Relaxed surfaces of BaCe2O4 (Cmcm)

Miller indices refer to the conventional cell with roughly a = 3.6 Å, b = 11.7 Å, c = 11.8 Å. A slab's termination, or an adsorbate's site, needn't be the most stable one. Unless it was free, the lattice is the bulk crystal's, which may come from another functional.

A (130) slab (8 Ba, 16 Ce and 32 O atoms, net moment 1.3 μB), relaxed in r2SCAN:
56
Lattice="8.004 0 0 0 11.6367 0 0 0 25.6699" pbc="T T F"
O 4.749 8.727 8.04
Ba 2.106 8.718 8.056
O 7.839 7.016 8.546
O 7.841 10.443 8.539
Ce 5.523 6.683 8.6
Ce 5.521 10.767 8.606
Ce 0.793 0.772 9.118
Ce 0.793 5.045 9.115
O 3.06 5.982 9.06
O 3.068 11.482 9.055
O 6.415 1.166 9.505
Ba 4.316 2.913 9.486
O 6.416 4.652 9.51
O 1.665 2.909 9.599
O 2.313 8.729 10.584
Ba 7.693 8.727 10.654
O 5.452 7.049 10.907
O 5.453 10.406 10.907
Ce 3.129 6.674 11.244
Ce 3.129 10.783 11.243
O 0.793 0.131 11.44
O 0.793 5.688 11.442
Ce 6.378 0.835 11.768
Ce 6.379 4.988 11.769
O 4.073 1.225 12.012
O 4.073 4.592 12.008
Ba 1.79 2.91 12.228
O 7.158 2.91 12.395
O 7.958 8.727 13.275
Ba 5.323 8.726 13.441
O 3.04 7.045 13.662
O 3.039 10.411 13.658
Ce 0.734 6.649 13.901
Ce 0.734 10.802 13.902
O 6.319 5.949 14.228
O 6.32 11.506 14.229
Ce 3.983 0.854 14.427
Ce 3.983 4.962 14.426
O 1.66 1.23 14.763
O 1.661 4.588 14.763
Ba 7.424 2.91 15.016
O 4.799 2.908 15.086
O 5.447 8.728 16.07
O 0.696 6.985 16.159
Ba 2.797 8.724 16.184
O 0.698 10.47 16.165
O 4.044 0.154 16.614
O 4.052 5.655 16.61
Ce 6.32 6.592 16.555
Ce 6.319 10.865 16.552
Ce 1.592 0.87 17.064
O 7.276 1.194 17.131
O 7.277 4.621 17.124
Ce 1.589 4.954 17.07
O 2.363 2.91 17.63
Ba 5.007 2.919 17.614

A (001) slab (4 Ba, 8 Ce and 16 O atoms), relaxed in r2SCAN:
28
Lattice="3.5892 0 0 0 11.8454 0 0 0 27.4367" pbc="T T F"
Ba 0 1.308 7.924
O 1.795 11.62 8.262
O 1.795 2.902 9.543
O 0 8.814 9.76
Ce 1.795 10.165 9.911
Ce 0 4.337 10.125
O 1.795 5.76 11.011
O 0 11.82 10.974
Ce 1.795 1.466 11.606
Ce 0 7.49 11.654
O 0 3.1 11.963
O 1.795 8.969 12.076
O 1.795 0.579 13.683
Ba 1.795 4.59 13.739
Ba 0 10.513 13.699
O 0 6.501 13.755
O 0 3.045 15.362
O 1.795 9.023 15.475
Ce 1.795 1.567 15.785
Ce 0 7.388 15.832
O 0 11.682 16.428
O 1.795 5.898 16.464
Ce 1.795 10.26 17.313
Ce 0 4.242 17.527
O 1.795 2.891 17.678
O 0 8.825 17.896
O 0 5.698 19.176
Ba 1.795 7.231 19.515

A (131) slab (8 Ba, 16 Ce and 32 O atoms, net moment 1.7 μB), relaxed in r2SCAN with the first 20 atoms held:
56
Lattice="8.004 0 0 2.4142 11.936 0 0 0 25.9596" pbc="T T F"
O 1.554 1.443 11.049
Ba 4.164 1.454 10.998
O 6.46 3.181 11.045
O 7.895 9.103 11.247
Ce 5.544 9.411 11.613
O 3.176 10.163 12.064
Ce 8.812 10.915 12.515
O 6.46 11.223 12.881
O 5.481 5.209 13.082
O 2.383 6.947 13.079
Ba 7.777 6.936 13.13
Ce 3.129 4.773 13.278
Ce 6.397 3.026 13.439
O 8.765 3.9 13.359
Ba 1.749 0.863 13.587
O 7.144 0.852 13.638
O 4.046 2.59 13.635
O 5.481 8.512 13.836
Ce 3.129 8.82 14.202
O 8.765 9.572 14.653
O 7.181 8.147 8.036
Ba 4.547 8.199 8.044
O 2.271 6.345 8.126
Ce 7.956 6.04 8.184
Ba 6.536 2.388 8.303
Ce 3.183 4.268 8.328
O 5.613 5.115 8.389
O 4.149 2.364 8.587
O 0.829 3.819 8.56
O 2.269 9.63 8.975
Ce 7.981 10.012 9.028
O 5.454 10.53 9.642
Ce 3.232 11.43 9.907
O 8.874 11.815 10.326
O 7.863 5.83 10.494
O 4.788 7.536 10.48
Ba 2.17 7.524 10.571
O 3.139 4.49 10.737
Ce 5.531 5.378 10.697
Ce 0.792 3.596 10.866
Ce 6.41 10.374 15.102
O 3.078 4.61 15.546
O 4.075 10.608 15.566
O 6.421 3.364 15.716
Ce 8.739 4.159 15.845
Ba 5.349 6.301 15.843
O 7.987 6.363 15.76
O 1.668 2.108 16.016
Ce 3.974 2.466 15.986
O 4.709 0.374 16.092
Ba 7.297 0.341 16.278
O 3.155 7.919 16.339
Ce 8.685 8.326 16.801
O 6.358 8.864 16.867
Ce 4.032 9.512 17.56
O 9.923 10.043 17.733

A (023) slab (8 Ba, 16 Ce and 32 O atoms, net moment 1.7 μB), relaxed in r2SCAN with the first 22 atoms held:
56
Lattice="3.5892 0 0 1.7946 21.2396 0 0 0 28.2754" pbc="T T F"
O 1.795 11.592 12.078
Ce 3.589 13.095 12.605
Ce 3.589 2.623 12.702
Ba 3.589 9.433 12.688
Ce 1.795 5.866 12.833
O 1.795 14.864 12.767
Ba 3.589 20.296 12.847
Ce 3.589 16.633 12.93
O 1.795 18.136 13.457
O 3.589 0.642 13.886
O 1.795 3.707 13.868
O 3.589 6.722 14.39
O 1.795 9.736 14.911
O 3.589 12.802 14.894
O 3.589 16.547 15.323
Ce 1.795 7.577 15.947
Ba 1.795 14.387 15.933
Ce 1.795 18.05 15.85
O 3.589 19.819 16.012
Ba 3.589 4.011 16.092
Ce 3.589 10.821 16.078
Ce 3.589 0.348 16.174
O 1.795 17.818 8.553
O 3.589 21.071 8.696
O 3.589 2.851 8.938
O 3.589 6.846 8.959
Ba 1.795 4.44 9.393
Ce 1.795 8.095 9.42
Ce 3.589 18.856 9.374
Ce 3.589 0.823 9.586
Ba 1.795 15.504 9.569
O 3.589 9.974 9.741
Ce 1.795 11.633 9.787
O 3.589 13.133 10.15
O 3.589 16.815 10.711
O 1.795 19.94 10.682
O 1.795 1.677 11.37
O 1.795 7.865 11.644
O 3.589 4.835 11.734
O 1.795 1.874 16.769
O 1.795 5.58 17.149
O 3.589 8.616 17.058
O 1.795 11.806 17.454
O 3.589 14.878 18.161
O 1.795 17.84 18.18
O 3.589 0.261 18.62
Ce 1.795 1.836 19.015
O 3.589 3.467 19.087
Ba 3.589 19.396 19.083
Ce 3.589 12.524 19.24
Ce 1.795 15.742 19.303
Ce 1.795 5.339 19.37
Ba 1.795 8.934 19.404
O 3.589 6.601 19.84
O 3.589 10.529 19.919
O 1.795 13.641 20.092
